Relaxed crystal structures

LaNiB3O7 (Cmme), relaxed in r2SCAN+U+rVV10:
{"group": "Cmme", "cell": {"a": 8.011, "b": 11.823, "c": 4.591}, "sites": [["La", "4e", 0.25, 0.25, 0], ["Ni", "4c", 0, 0, 0], ["B", "4b", 0.25, 0, 0.5], ["B", "8m", 0, 0.1351, 0.4595], ["O", "4g", 0, 0.25, 0.3253], ["O", "8m", 0, 0.1399, 0.7642], ["O", "16o", 0.1477, 0.0758, 0.3169]]}

NiGeO3 (R-3), relaxed in r2SCAN+U+rVV10:
{"group": "R-3", "cell": {"a": 4.919, "c": 13.685}, "sites": [["Ni", "6c", 0, 0, 0.1448], ["Ge", "6c", 0, 0, 0.3471], ["O", "18f", 0.0186, 0.3734, 0.9229]]}

Ba2NiWO6 (Fm-3m), relaxed in r2SCAN+U+rVV10:
{"group": "Fm-3m", "cell": {"a": 8.056}, "sites": [["Ba", "8c", 0.25, 0.25, 0.25], ["Ni", "4a", 0, 0, 0], ["W", "4b", 0.5, 0.5, 0.5], ["O", "24e", 0.2609, 0, 0]]}

NiGe(BO3)2 (R-3), relaxed in r2SCAN+U+rVV10:
{"group": "R-3", "cell": {"a": 4.561, "c": 14.168}, "sites": [["Ni", "3a", 0, 0, 0], ["Ge", "3b", 0, 0, 0.5], ["B", "6c", 0, 0, 0.2436], ["O", "18f", 0.0205, 0.3113, 0.245]]}

Ni2GeO4 (Fd-3m), relaxed in r2SCAN+U+rVV10:
{"group": "Fd-3m", "origin": 2, "cell": {"a": 8.217}, "sites": [["Ni", "16c", 0, 0, 0], ["Ge", "8b", 0.375, 0.375, 0.375], ["O", "32e", 0.2502, 0.2502, 0.2502]]}
